Relaxed surfaces of Cr3Ir2Au2 (I4/mmm)

Miller indices refer to the conventional cell with roughly a = 2.7 Å, c = 26.5 Å. A slab's termination, or an adsorbate's site, needn't be the most stable one. Unless it was free, the lattice is the bulk crystal's, which may come from another functional.

A (001) slab (4 Au, 6 Cr and 4 Ir atoms), relaxed in PBEsol:
14
Lattice="3.8264 0 0 0 3.8286 0 0 0 25.4206" pbc="T T F"
Au 0 0 7.186
Au 1.913 1.914 7.186
Cr 1.913 0 9.131
Cr 0 1.914 9.131
Ir 0 0 10.92
Ir 1.913 1.914 10.92
Cr 1.913 0 12.71
Cr 0 1.914 12.71
Ir 0 0 14.501
Ir 1.913 1.914 14.501
Cr 1.913 0 16.289
Cr 0 1.914 16.289
Au 0 0 18.235
Au 1.913 1.914 18.235
